Relaxed structures from a DFT study of the etch step (*O)2Si(CH3)2 + H2O(g) → (*O)Si(CH3)2(OH) + *OH (H2O breaking the Si-O back bond) on amorphous SiO2 with 4.1 Si-CH3 per nm²

They can include metastable forms, forms that only their symmetry keeps from distorting, and reference structures, such as a clean host or a free molecule. Many lattices were held, and may come from another functional. Learned potentials proposed many of the starting structures, and made any amorphous part.

A slab (6 C, 26 H, 55 O and 29 Si atoms), relaxed in r2SCAN+rVV10 with the first 34 atoms held:
116
Lattice="12.0481 0 0 -0.1842 12.0409 0 0 0 27.5" pbc="T T F"
H 6.495 8.504 6
H 1.397 2.37 6.221
H 5.891 4.253 6.189
H 11.44 11.547 6.235
O 0.269 11.591 6.618
O 0.771 2.226 6.933
O 8.161 3.645 7.092
H 10.633 4.226 7.212
Si 6.606 3.958 7.436
Si 6.571 8.685 7.449
Si 0.771 0.764 7.654
O 7.192 10.182 7.743
H 2.94 4.14 7.884
Si 9.444 3.98 8.027
O 5.941 2.668 8.148
O 7.549 7.546 8.092
O 5.076 8.57 8.086
O 2.237 0.405 8.21
O 6.488 5.182 8.481
O 9.145 0.083 8.704
O 11.695 0.874 8.784
O 9.067 5.368 8.81
O 3.884 10.753 8.875
O 9.703 2.679 8.951
Si 7.654 6.183 8.968
Si 7.948 10.878 9
Si 3.326 0.06 9.347
Si 10.2 1.178 9.301
Si 4.285 9.267 9.312
O 8.806 9.659 9.647
O 2.968 8.441 9.835
O 6.863 11.426 10.101
O 5.329 9.28 10.562
O 2.308 11.819 10.685
Si 2.996 4.313 9.331
O 2.985 5.908 9.472
O 4.463 1.17 9.656
Si 5.348 2.526 9.67
O 4.368 3.762 9.976
O 1.791 3.639 10.181
O 7.334 6.424 10.54
Si 2.863 7.032 10.594
O 10.304 1.055 10.899
O 6.455 2.634 10.865
Si 9.252 9.473 11.194
O 1.443 6.831 11.351
O 10.755 9.964 11.43
O 11.696 3.231 11.499
O 4.161 7.031 11.581
O 8.979 3.083 11.666
Si 1.253 3.327 11.679
O 9.028 7.964 11.713
Si 7.11 11.421 11.713
Si 10.422 2.327 11.925
Si 4.966 8.42 11.919
Si 7.55 2.417 12.043
Si 7.676 7.1 11.963
Si 2.018 0.31 12.133
O 7.795 0.835 12.143
O 8.287 10.401 12.083
O 1.953 1.948 12.221
O 0.343 11.815 12.347
O 6.424 8.012 12.486
O 1.566 4.593 12.695
Si 11.483 10.557 12.747
O 5.919 11.028 12.733
Si 1.167 6.179 12.811
O 3.928 9.233 12.856
H 9.257 4.463 13.213
H 10.704 4.924 13.2
O 7.965 6.05 13.162
O 0.378 9.326 13.21
O 10.766 1.683 13.349
O 2.786 11.659 13.259
O 11.688 6.336 13.38
O 7.245 2.864 13.596
O 10.114 4.278 13.62
O 1.965 7.165 13.843
Si 3.375 10.304 13.947
O 10.433 11.121 13.865
Si 1.18 8.522 14.365
Si 5.997 11.222 14.382
Si 10.351 0.6 14.466
O 6.161 0.77 14.621
H 8.026 9.789 14.67
O 8.798 0.957 14.805
Si 8.189 6.397 14.779
Si 7.394 1.792 14.86
Si 11.19 6.721 14.945
O 9.637 7.185 14.881
H 6.359 8.151 14.854
O 2.283 9.563 14.902
O 4.579 10.671 14.938
H 5.881 6.527 15.307
C 7.359 10.38 15.3
C 6.681 7.273 15.398
O 0.055 8.013 15.409
H 8.981 4.173 15.6
H 0.387 0.647 15.75
H 11.209 4.399 15.794
H 7.97 11.113 15.822
H 7.255 4.498 15.886
C 8.252 4.931 15.869
C 11.375 0.79 15.98
H 6.912 9.73 16.049
C 11.606 5.361 16.113
H 0.649 5.286 16.177
H 11.252 1.786 16.415
H 6.776 7.515 16.46
C 7.139 2.272 16.626
H 11.098 0.05 16.737
H 6.237 2.867 16.788
H 8.463 5.279 16.887
H 6.967 1.302 17.109
H 7.979 2.753 17.119
H 11.238 5.588 17.118

A slab (6 C, 26 H, 55 O and 29 Si atoms), relaxed in r2SCAN+rVV10 with the first 34 atoms held:
116
Lattice="12.0481 0 0 -0.1842 12.0409 0 0 0 27.5" pbc="T T F"
H 6.495 8.504 6
H 1.397 2.37 6.221
H 5.891 4.253 6.189
H 11.44 11.547 6.235
O 0.269 11.591 6.618
O 0.771 2.226 6.933
O 8.161 3.645 7.092
H 10.633 4.226 7.212
Si 6.606 3.958 7.436
Si 6.571 8.685 7.449
Si 0.771 0.764 7.654
O 7.192 10.182 7.743
H 2.94 4.14 7.884
Si 9.444 3.98 8.027
O 5.941 2.668 8.148
O 7.549 7.546 8.092
O 5.076 8.57 8.086
O 2.237 0.405 8.21
O 6.488 5.182 8.481
O 9.145 0.083 8.704
O 11.695 0.874 8.784
O 9.067 5.368 8.81
O 3.884 10.753 8.875
O 9.703 2.679 8.951
Si 7.654 6.183 8.968
Si 7.948 10.878 9
Si 3.326 0.06 9.347
Si 10.2 1.178 9.301
Si 4.285 9.267 9.312
O 8.806 9.659 9.647
O 2.968 8.441 9.835
O 6.863 11.426 10.101
O 5.329 9.28 10.562
O 2.308 11.819 10.685
Si 3.003 4.295 9.329
O 2.994 5.89 9.464
O 4.47 1.164 9.659
Si 5.359 2.518 9.668
O 4.37 3.745 9.99
O 1.784 3.593 10.144
O 7.293 6.489 10.498
Si 2.843 7.024 10.574
O 6.518 2.626 10.814
O 10.325 1.114 10.912
Si 9.197 9.467 11.217
O 1.387 6.799 11.27
O 10.679 10.011 11.497
O 11.706 3.294 11.563
O 4.128 7.025 11.578
Si 1.282 3.324 11.664
O 9.006 7.955 11.737
Si 7.1 11.473 11.711
O 9.005 3.197 11.823
Si 10.429 2.375 11.929
Si 4.975 8.388 11.916
Si 7.561 2.428 12.045
Si 7.666 7.057 11.96
Si 2.004 0.294 12.133
O 7.926 0.86 12.079
O 8.184 10.358 12.094
O 1.938 1.931 12.215
O 0.323 11.813 12.364
O 6.405 7.931 12.534
O 1.688 4.589 12.632
Si 1.163 6.14 12.74
O 5.86 11.236 12.715
H 8.546 5.165 12.797
Si 11.404 10.611 12.811
O 3.974 9.245 12.851
O 7.93 5.875 13.015
O 2.763 11.637 13.253
O 10.694 1.892 13.444
O 11.722 6.135 13.413
O 0.195 9.354 13.385
O 7.063 2.796 13.539
O 1.95 7.209 13.697
Si 3.377 10.291 13.939
O 10.356 11.289 13.868
Si 1.159 8.493 14.364
Si 5.978 11.24 14.379
Si 10.284 0.739 14.529
H 7.086 9.123 14.708
H 8.299 10.401 14.702
O 6.201 0.732 14.844
H 9.929 3.793 14.783
O 8.737 1.051 14.896
Si 7.327 1.899 14.912
O 2.278 9.532 14.866
O 4.556 10.695 14.937
C 7.296 10.145 15.034
H 6.653 5.693 15.12
Si 11.553 6.374 15.057
O 9.073 4.017 15.161
O 9.991 6.48 15.411
O 0.202 7.807 15.474
H 1.439 4.989 15.625
H -0.02 4.011 15.693
H 0.348 0.834 15.779
H 7.293 7.182 15.802
C 0.387 5 15.926
C 11.333 0.898 16.029
C 7.215 6.103 15.96
Si 8.924 5.407 16.057
H 7.262 10.17 16.128
H 6.524 3.712 16.381
H 11.155 1.85 16.537
C 6.965 2.725 16.516
H 11.11 0.096 16.738
H 6.656 5.943 16.886
H 0.357 5.137 17.009
H 6.243 2.108 17.055
H 7.861 2.825 17.127
C 9.418 5.103 17.827
H 10.313 4.48 17.913
H 9.627 6.056 18.324
H 8.618 4.613 18.387

A slab (6 C, 26 H, 55 O and 29 Si atoms), relaxed in r2SCAN+rVV10 with the first 34 atoms held:
116
Lattice="12.0481 0 0 -0.1842 12.0409 0 0 0 27.5" pbc="T T F"
H 6.495 8.504 6
H 1.397 2.37 6.221
H 5.891 4.253 6.189
H 11.44 11.547 6.235
O 0.269 11.591 6.618
O 0.771 2.226 6.933
O 8.161 3.645 7.092
H 10.633 4.226 7.212
Si 6.606 3.958 7.436
Si 6.571 8.685 7.449
Si 0.771 0.764 7.654
O 7.192 10.182 7.743
H 2.94 4.14 7.884
Si 9.444 3.98 8.027
O 5.941 2.668 8.148
O 7.549 7.546 8.092
O 5.076 8.57 8.086
O 2.237 0.405 8.21
O 6.488 5.182 8.481
O 9.145 0.083 8.704
O 11.695 0.874 8.784
O 9.067 5.368 8.81
O 3.884 10.753 8.875
O 9.703 2.679 8.951
Si 7.654 6.183 8.968
Si 7.948 10.878 9
Si 3.326 0.06 9.347
Si 10.2 1.178 9.301
Si 4.285 9.267 9.312
O 8.806 9.659 9.647
O 2.968 8.441 9.835
O 6.863 11.426 10.101
O 5.329 9.28 10.562
O 2.308 11.819 10.685
Si 2.996 4.304 9.335
O 2.983 5.899 9.48
O 4.467 1.168 9.658
Si 5.353 2.52 9.663
O 4.372 3.754 9.988
O 1.784 3.621 10.168
O 7.331 6.449 10.532
Si 2.84 7.031 10.593
O 6.518 2.625 10.803
O 10.331 1.083 10.903
Si 9.226 9.487 11.204
O 1.417 6.824 11.341
O 10.701 10.059 11.44
O 11.713 3.267 11.572
O 4.152 7.021 11.578
Si 1.285 3.34 11.689
O 9.049 7.973 11.71
Si 7.102 11.448 11.71
O 9.02 3.141 11.813
Si 10.446 2.334 11.931
Si 4.983 8.402 11.917
Si 7.58 2.4 12.007
Si 7.71 7.09 11.967
Si 2.03 0.322 12.134
O 7.922 0.833 12.069
O 8.199 10.349 12.094
O 1.979 1.956 12.216
O 0.341 11.864 12.367
O 6.424 7.961 12.51
O 1.646 4.602 12.674
O 5.876 11.211 12.732
H 4.72 5.361 12.787
Si 1.169 6.161 12.814
O 3.959 9.244 12.841
Si 11.45 10.623 12.757
O 8.064 6.002 13.084
O 0.318 9.369 13.207
O 2.805 11.667 13.245
O 10.734 1.788 13.412
H 5.516 4.181 13.374
O 7.028 2.739 13.505
O 11.72 6.208 13.453
O 4.815 4.813 13.577
O 1.954 7.217 13.792
Si 3.385 10.307 13.931
O 10.396 11.216 13.859
H 10.366 4.336 14.188
H 8.879 3.482 14.301
Si 1.162 8.558 14.329
Si 5.996 11.19 14.395
Si 10.302 0.673 14.507
Si 8.555 5.88 14.65
H 7.124 9.088 14.695
H 8.329 10.366 14.69
O 8.739 1.005 14.84
C 9.446 4.267 14.771
O 6.192 0.68 14.896
Si 7.32 1.827 14.878
O 2.265 9.594 14.864
O 4.576 10.645 14.941
Si 11.322 6.659 15.012
O 9.734 6.985 14.998
C 7.33 10.106 15.031
H 6.241 5.625 15.435
O 0.069 8.046 15.399
H 6.853 7.251 15.725
H 0.323 0.694 15.813
H 9.706 3.972 15.788
C 7.118 6.19 15.76
H 11.964 4.398 15.864
C 11.307 0.822 16.035
H 7.309 10.115 16.126
C 11.932 5.418 16.245
C 7.047 2.793 16.414
H 6.072 3.285 16.352
H 11.172 1.799 16.507
H 0.9 5.704 16.531
H 7.794 3.545 16.652
H 11.026 0.052 16.759
H 7.346 5.945 16.801
H 7 2.077 17.24
H 11.323 5.428 17.154

A slab (6 C, 26 H, 55 O and 29 Si atoms), relaxed in r2SCAN+rVV10 with the first 34 atoms held:
116
Lattice="12.0481 0 0 -0.1842 12.0409 0 0 0 27.5" pbc="T T F"
H 6.495 8.504 6
H 1.397 2.37 6.221
H 5.891 4.253 6.189
H 11.44 11.547 6.235
O 0.269 11.591 6.618
O 0.771 2.226 6.933
O 8.161 3.645 7.092
H 10.633 4.226 7.212
Si 6.606 3.958 7.436
Si 6.571 8.685 7.449
Si 0.771 0.764 7.654
O 7.192 10.182 7.743
H 2.94 4.14 7.884
Si 9.444 3.98 8.027
O 5.941 2.668 8.148
O 7.549 7.546 8.092
O 5.076 8.57 8.086
O 2.237 0.405 8.21
O 6.488 5.182 8.481
O 9.145 0.083 8.704
O 11.695 0.874 8.784
O 9.067 5.368 8.81
O 3.884 10.753 8.875
O 9.703 2.679 8.951
Si 7.654 6.183 8.968
Si 7.948 10.878 9
Si 3.326 0.06 9.347
Si 10.2 1.178 9.301
Si 4.285 9.267 9.312
O 8.806 9.659 9.647
O 2.968 8.441 9.835
O 6.863 11.426 10.101
O 5.329 9.28 10.562
O 2.308 11.819 10.685
Si 2.996 4.303 9.334
O 2.988 5.898 9.477
O 4.47 1.164 9.659
Si 5.357 2.519 9.667
O 4.366 3.745 9.988
O 1.778 3.627 10.17
O 7.332 6.456 10.529
Si 2.852 7.029 10.591
O 6.515 2.627 10.813
O 10.333 1.083 10.902
Si 9.225 9.49 11.204
O 1.423 6.816 11.337
O 10.706 10.05 11.435
O 11.71 3.268 11.588
O 4.148 7.027 11.582
Si 1.281 3.335 11.688
O 9.048 7.978 11.717
Si 7.103 11.455 11.711
O 9.019 3.14 11.824
Si 10.441 2.327 11.94
Si 4.982 8.397 11.915
Si 7.571 2.409 12.027
Si 7.707 7.093 11.962
Si 2.031 0.319 12.133
O 7.919 0.84 12.066
O 8.204 10.357 12.094
O 1.979 1.953 12.218
O 0.345 11.854 12.363
O 6.425 7.961 12.514
O 1.66 4.592 12.683
O 5.879 11.218 12.74
Si 1.177 6.153 12.803
O 3.966 9.244 12.847
Si 11.455 10.612 12.75
O 8.07 6 13.075
O 0.323 9.352 13.197
O 2.804 11.667 13.247
O 10.738 1.768 13.414
O 11.726 6.202 13.441
O 7.049 2.731 13.535
O 1.959 7.2 13.796
Si 3.389 10.308 13.931
O 10.409 11.193 13.858
H 10.399 4.323 14.17
H 8.912 3.467 14.292
Si 1.172 8.55 14.316
Si 5.996 11.193 14.403
Si 10.317 0.648 14.515
Si 8.573 5.858 14.628
H 7.119 9.083 14.687
H 8.319 10.375 14.698
O 8.752 0.97 14.839
C 9.479 4.257 14.755
O 6.201 0.676 14.92
Si 7.345 1.81 14.89
O 2.268 9.586 14.861
O 4.571 10.652 14.947
Si 11.334 6.636 15.001
O 9.743 6.978 14.999
C 7.323 10.098 15.034
O 0.079 8.032 15.395
H 6.324 5.43 15.506
H 6.721 7.146 15.573
C 7.123 6.141 15.732
H 0.339 0.682 15.825
H 9.738 3.971 15.774
H -0.06 4.38 15.851
C 11.321 0.804 16.04
H 7.301 10.109 16.129
C 11.951 5.4 16.232
H 9.508 9.053 16.226
H 11.176 1.777 16.515
C 7.125 2.75 16.453
H 6.102 3.134 16.495
H 0.917 5.694 16.517
H 7.809 3.573 16.629
H 10.93 9.28 16.644
H 11.025 0.023 16.746
H 7.382 6.049 16.79
O 10.033 9.564 16.854
H 11.345 5.407 17.142
H 7.233 2.032 17.272

A slab (6 C, 26 H, 55 O and 29 Si atoms), relaxed in r2SCAN+rVV10 with the first 34 atoms held:
116
Lattice="12.0481 0 0 -0.1842 12.0409 0 0 0 27.5" pbc="T T F"
H 6.495 8.504 6
H 1.397 2.37 6.221
H 5.891 4.253 6.189
H 11.44 11.547 6.235
O 0.269 11.591 6.618
O 0.771 2.226 6.933
O 8.161 3.645 7.092
H 10.633 4.226 7.212
Si 6.606 3.958 7.436
Si 6.571 8.685 7.449
Si 0.771 0.764 7.654
O 7.192 10.182 7.743
H 2.94 4.14 7.884
Si 9.444 3.98 8.027
O 5.941 2.668 8.148
O 7.549 7.546 8.092
O 5.076 8.57 8.086
O 2.237 0.405 8.21
O 6.488 5.182 8.481
O 9.145 0.083 8.704
O 11.695 0.874 8.784
O 9.067 5.368 8.81
O 3.884 10.753 8.875
O 9.703 2.679 8.951
Si 7.654 6.183 8.968
Si 7.948 10.878 9
Si 3.326 0.06 9.347
Si 10.2 1.178 9.301
Si 4.285 9.267 9.312
O 8.806 9.659 9.647
O 2.968 8.441 9.835
O 6.863 11.426 10.101
O 5.329 9.28 10.562
O 2.308 11.819 10.685
Si 2.996 4.303 9.335
O 2.986 5.898 9.479
O 4.47 1.165 9.659
Si 5.357 2.519 9.667
O 4.366 3.746 9.987
O 1.778 3.625 10.17
O 7.333 6.455 10.529
Si 2.851 7.03 10.593
O 6.517 2.626 10.811
O 10.335 1.084 10.902
Si 9.226 9.489 11.203
O 1.422 6.818 11.339
O 10.707 10.049 11.434
O 11.71 3.272 11.587
O 4.149 7.027 11.582
Si 1.281 3.337 11.688
O 9.048 7.977 11.716
Si 7.105 11.456 11.711
O 9.021 3.141 11.821
Si 10.443 2.329 11.939
Si 4.982 8.398 11.915
Si 7.573 2.409 12.025
Si 7.707 7.094 11.963
Si 2.031 0.319 12.133
O 7.922 0.84 12.065
O 8.205 10.356 12.094
O 1.977 1.954 12.217
O 0.347 11.851 12.365
O 6.426 7.964 12.514
O 1.664 4.594 12.681
O 5.882 11.219 12.741
Si 1.18 6.154 12.806
O 3.967 9.247 12.847
Si 11.454 10.612 12.751
O 8.067 6.004 13.079
O 0.319 9.351 13.202
O 2.807 11.669 13.246
O 10.741 1.771 13.413
O 7.05 2.733 13.532
O 11.731 6.2 13.45
O 1.962 7.203 13.797
Si 3.391 10.311 13.93
O 10.405 11.196 13.855
H 10.399 4.328 14.17
H 8.905 3.482 14.279
Si 1.175 8.552 14.319
Si 5.998 11.197 14.404
Si 10.32 0.652 14.515
Si 8.574 5.865 14.632
H 7.122 9.089 14.706
H 8.322 10.381 14.703
O 8.755 0.977 14.839
C 9.477 4.262 14.752
O 6.203 0.681 14.919
Si 7.347 1.815 14.89
O 2.269 9.59 14.86
O 4.574 10.654 14.947
Si 11.334 6.64 15.007
O 9.744 6.987 14.995
C 7.326 10.107 15.044
O 0.084 8.033 15.399
H 6.314 5.467 15.498
H 6.756 7.17 15.622
C 7.131 6.149 15.746
H 0.341 0.655 15.822
H 9.733 3.964 15.768
H 11.969 4.386 15.881
C 11.326 0.798 16.039
H 7.304 10.128 16.139
C 11.935 5.41 16.251
H 9.498 9.077 16.25
H 11.201 1.776 16.511
C 7.125 2.757 16.451
H 6.103 3.143 16.491
H 0.9 5.7 16.544
H 7.81 3.58 16.628
H 11.018 0.024 16.749
H 10.933 9.25 16.654
H 7.388 6.016 16.8
O 10.046 9.551 16.886
H 11.319 5.43 17.155
H 7.231 2.039 17.271

A slab (6 C, 26 H, 55 O and 29 Si atoms), relaxed in r2SCAN+rVV10 with the first 34 atoms held:
116
Lattice="12.0481 0 0 -0.1842 12.0409 0 0 0 27.5" pbc="T T F"
H 6.495 8.504 6
H 1.397 2.37 6.221
H 5.891 4.253 6.189
H 11.44 11.547 6.235
O 0.269 11.591 6.618
O 0.771 2.226 6.933
O 8.161 3.645 7.092
H 10.633 4.226 7.212
Si 6.606 3.958 7.436
Si 6.571 8.685 7.449
Si 0.771 0.764 7.654
O 7.192 10.182 7.743
H 2.94 4.14 7.884
Si 9.444 3.98 8.027
O 5.941 2.668 8.148
O 7.549 7.546 8.092
O 5.076 8.57 8.086
O 2.237 0.405 8.21
O 6.488 5.182 8.481
O 9.145 0.083 8.704
O 11.695 0.874 8.784
O 9.067 5.368 8.81
O 3.884 10.753 8.875
O 9.703 2.679 8.951
Si 7.654 6.183 8.968
Si 7.948 10.878 9
Si 3.326 0.06 9.347
Si 10.2 1.178 9.301
Si 4.285 9.267 9.312
O 8.806 9.659 9.647
O 2.968 8.441 9.835
O 6.863 11.426 10.101
O 5.329 9.28 10.562
O 2.308 11.819 10.685
Si 2.997 4.305 9.335
O 2.988 5.9 9.476
O 4.469 1.165 9.66
Si 5.356 2.519 9.667
O 4.366 3.746 9.988
O 1.779 3.629 10.173
O 7.33 6.458 10.526
Si 2.851 7.03 10.593
O 6.515 2.626 10.813
O 10.332 1.083 10.902
Si 9.224 9.487 11.204
O 1.423 6.817 11.337
O 10.705 10.05 11.433
O 11.71 3.269 11.586
O 4.15 7.026 11.581
Si 1.282 3.34 11.691
O 9.047 7.975 11.716
Si 7.105 11.455 11.711
O 9.018 3.141 11.823
Si 10.441 2.33 11.935
Si 4.984 8.396 11.915
Si 7.571 2.408 12.026
Si 7.708 7.088 11.962
Si 2.029 0.321 12.132
O 7.922 0.84 12.065
O 8.204 10.356 12.095
O 1.981 1.957 12.219
O 0.339 11.865 12.358
O 6.427 7.959 12.515
O 1.655 4.597 12.686
Si 11.462 10.612 12.743
O 5.883 11.219 12.743
Si 1.169 6.16 12.806
O 3.969 9.245 12.847
O 8.069 5.984 13.063
O 0.348 9.365 13.178
O 2.799 11.665 13.248
O 10.738 1.766 13.409
O 11.716 6.216 13.432
O 7.047 2.725 13.535
O 1.953 7.203 13.801
Si 3.386 10.305 13.93
O 10.415 11.188 13.86
H 10.409 4.315 14.162
H 8.931 3.44 14.291
Si 1.164 8.555 14.319
Si 5.997 11.189 14.405
Si 10.313 0.645 14.5
Si 8.574 5.835 14.617
C 9.489 4.24 14.747
H 7.116 9.075 14.709
H 8.323 10.351 14.706
O 8.75 0.96 14.835
O 6.2 0.672 14.927
Si 7.344 1.806 14.889
O 2.268 9.585 14.865
O 4.57 10.651 14.946
Si 11.32 6.658 14.996
O 9.725 6.961 14.993
C 7.322 10.094 15.044
H 6.306 5.397 15.438
O 0.051 8.057 15.376
H 6.718 7.106 15.568
C 7.106 6.092 15.705
H 0.333 0.688 15.794
H 9.757 3.965 15.768
H -0.034 4.404 15.839
C 11.318 0.807 16.028
H 7.298 10.105 16.139
C 11.96 5.425 16.218
H 11.173 1.785 16.494
C 7.134 2.743 16.457
H 6.116 3.138 16.502
H 0.923 5.733 16.5
H 7.828 3.559 16.632
H 11.044 0.035 16.752
H 7.34 5.965 16.765
H 11.361 5.405 17.133
H 7.239 2.021 17.273
H 0.782 2.003 18.165
O 0.419 2.837 18.478
H 1.188 3.354 18.736

A slab (6 C, 26 H, 55 O and 29 Si atoms), relaxed in r2SCAN+rVV10 with the first 34 atoms held:
116
Lattice="12.0481 0 0 -0.1842 12.0409 0 0 0 27.5" pbc="T T F"
H 6.495 8.504 6
H 1.397 2.37 6.221
H 5.891 4.253 6.189
H 11.44 11.547 6.235
O 0.269 11.591 6.618
O 0.771 2.226 6.933
O 8.161 3.645 7.092
H 10.633 4.226 7.212
Si 6.606 3.958 7.436
Si 6.571 8.685 7.449
Si 0.771 0.764 7.654
O 7.192 10.182 7.743
H 2.94 4.14 7.884
Si 9.444 3.98 8.027
O 5.941 2.668 8.148
O 7.549 7.546 8.092
O 5.076 8.57 8.086
O 2.237 0.405 8.21
O 6.488 5.182 8.481
O 9.145 0.083 8.704
O 11.695 0.874 8.784
O 9.067 5.368 8.81
O 3.884 10.753 8.875
O 9.703 2.679 8.951
Si 7.654 6.183 8.968
Si 7.948 10.878 9
Si 3.326 0.06 9.347
Si 10.2 1.178 9.301
Si 4.285 9.267 9.312
O 8.806 9.659 9.647
O 2.968 8.441 9.835
O 6.863 11.426 10.101
O 5.329 9.28 10.562
O 2.308 11.819 10.685
Si 3.022 4.295 9.328
O 3.023 5.89 9.474
O 4.472 1.162 9.66
Si 5.365 2.513 9.662
O 4.388 3.745 9.994
O 1.81 3.578 10.134
O 7.299 6.461 10.512
Si 2.84 7.025 10.577
O 6.555 2.624 10.769
O 10.36 1.113 10.904
Si 9.173 9.464 11.224
O 1.378 6.786 11.254
O 11.735 3.311 11.541
O 10.658 9.984 11.521
O 4.106 7.052 11.604
Si 1.307 3.319 11.654
O 8.991 7.948 11.74
Si 7.1 11.504 11.716
O 9.06 3.214 11.776
Si 10.472 2.379 11.914
Si 4.968 8.407 11.929
O 7.993 0.874 12.021
Si 7.623 2.44 11.972
Si 7.647 7.064 11.965
Si 1.981 0.281 12.127
O 8.138 10.341 12.097
O 1.927 1.916 12.214
O 0.306 11.779 12.342
O 6.396 7.939 12.534
O 1.733 4.582 12.614
Si 1.173 6.12 12.727
Si 11.396 10.585 12.826
O 5.866 11.399 12.758
H 8.59 5.273 12.944
O 4.029 9.292 12.895
O 7.887 5.919 13.083
O 2.717 11.624 13.257
O 10.745 1.868 13.414
O 11.739 6.078 13.408
O 0.174 9.334 13.434
O 7.124 2.832 13.456
O 1.957 7.203 13.67
O 10.352 11.273 13.876
Si 3.366 10.313 13.968
Si 1.158 8.454 14.382
Si 5.934 11.399 14.43
Si 10.307 0.741 14.505
H 8.209 10.451 14.631
O 8.75 1.066 14.825
Si 7.388 1.982 14.846
H 7.516 6.496 14.911
O 2.286 9.498 14.876
O 6.193 0.894 14.955
H 6.954 9.257 14.984
O 4.502 10.846 14.959
Si 11.597 6.244 15.063
C 7.238 10.307 15.1
O 10.04 6.242 15.448
H 0.068 3.9 15.502
O 0.222 7.705 15.477
H 1.518 4.893 15.685
H 0.345 0.793 15.792
O 7.519 6.857 15.812
C 0.442 4.856 15.879
C 11.328 0.887 16.025
H 9.678 9.258 15.968
H 8.299 3.835 16.094
C 7.434 3.179 16.226
H 6.546 3.815 16.237
H 7.337 10.506 16.17
H 11.172 1.845 16.527
Si 8.988 6.938 16.523
H 11.071 0.091 16.73
C 9.541 8.671 16.878
H 0.294 4.879 16.962
H 7.524 2.68 17.194
H 10.499 8.647 17.406
H 8.817 9.188 17.515
H 8.821 4.917 17.979
C 8.992 5.986 18.116
H 9.944 6.116 18.641
H 8.204 6.363 18.776

A slab (6 C, 26 H, 55 O and 29 Si atoms), relaxed in r2SCAN+rVV10 with the first 34 atoms held:
116
Lattice="12.0481 0 0 -0.1842 12.0409 0 0 0 27.5" pbc="T T F"
H 6.495 8.504 6
H 1.397 2.37 6.221
H 5.891 4.253 6.189
H 11.44 11.547 6.235
O 0.269 11.591 6.618
O 0.771 2.226 6.933
O 8.161 3.645 7.092
H 10.633 4.226 7.212
Si 6.606 3.958 7.436
Si 6.571 8.685 7.449
Si 0.771 0.764 7.654
O 7.192 10.182 7.743
H 2.94 4.14 7.884
Si 9.444 3.98 8.027
O 5.941 2.668 8.148
O 7.549 7.546 8.092
O 5.076 8.57 8.086
O 2.237 0.405 8.21
O 6.488 5.182 8.481
O 9.145 0.083 8.704
O 11.695 0.874 8.784
O 9.067 5.368 8.81
O 3.884 10.753 8.875
O 9.703 2.679 8.951
Si 7.654 6.183 8.968
Si 7.948 10.878 9
Si 3.326 0.06 9.347
Si 10.2 1.178 9.301
Si 4.285 9.267 9.312
O 8.806 9.659 9.647
O 2.968 8.441 9.835
O 6.863 11.426 10.101
O 5.329 9.28 10.562
O 2.308 11.819 10.685
Si 3.025 4.3 9.33
O 3.025 5.894 9.473
O 4.472 1.163 9.661
Si 5.366 2.513 9.663
O 4.391 3.747 9.994
O 1.815 3.593 10.148
O 7.282 6.486 10.496
Si 2.839 7.026 10.58
O 6.549 2.619 10.781
O 10.354 1.108 10.904
Si 9.163 9.456 11.227
O 1.379 6.789 11.257
O 11.726 3.306 11.523
O 10.647 9.986 11.521
O 4.104 7.051 11.607
Si 1.296 3.325 11.66
O 8.987 7.941 11.744
Si 7.1 11.506 11.715
O 9.056 3.211 11.782
Si 10.469 2.376 11.909
Si 4.976 8.399 11.927
O 8 0.872 12.025
Si 7.621 2.437 11.981
Si 7.65 7.038 11.965
Si 1.979 0.286 12.125
O 8.125 10.334 12.101
O 1.925 1.922 12.217
O 0.3 11.793 12.328
O 6.398 7.92 12.54
O 1.682 4.588 12.637
Si 1.14 6.134 12.73
Si 11.4 10.59 12.813
O 5.862 11.422 12.756
H 8.623 5.244 12.861
O 4.043 9.29 12.898
O 7.889 5.849 13.018
O 2.711 11.62 13.257
O 10.755 1.872 13.409
O 11.684 6.145 13.366
O 0.206 9.351 13.402
O 7.128 2.811 13.474
O 1.939 7.192 13.686
O 10.366 11.273 13.878
Si 3.369 10.31 13.965
Si 1.154 8.462 14.377
Si 5.94 11.398 14.424
Si 10.336 0.743 14.503
H 7.048 9.271 14.662
H 8.25 10.553 14.724
O 8.781 1.066 14.84
Si 7.414 1.965 14.858
O 2.295 9.492 14.877
O 6.222 0.875 14.99
Si 11.426 6.361 15.001
C 7.248 10.276 15.038
O 4.509 10.844 14.955
H 6.989 7.212 15.074
O 9.851 6.562 15.268
H 11.624 3.987 15.501
O 0.178 7.746 15.456
H 1.127 4.795 15.747
H 0.383 0.799 15.762
C 0.047 4.896 15.889
C 11.369 0.889 16.013
H 8.216 3.911 16.043
C 7.159 6.943 16.117
H 7.21 10.245 16.131
H 6.773 5.929 16.241
C 7.457 3.151 16.254
H 9.628 9.385 16.336
H 6.494 3.652 16.368
H 11.223 1.846 16.52
Si 8.95 7.026 16.58
H 11.127 0.09 16.72
H 6.561 7.605 16.75
H 11.89 4.961 16.961
H 7.706 2.647 17.192
C 9.562 8.673 17.161
H 10.563 8.563 17.587
O 9.26 5.99 17.829
H 8.752 5.175 17.854
H 8.908 9.09 17.933
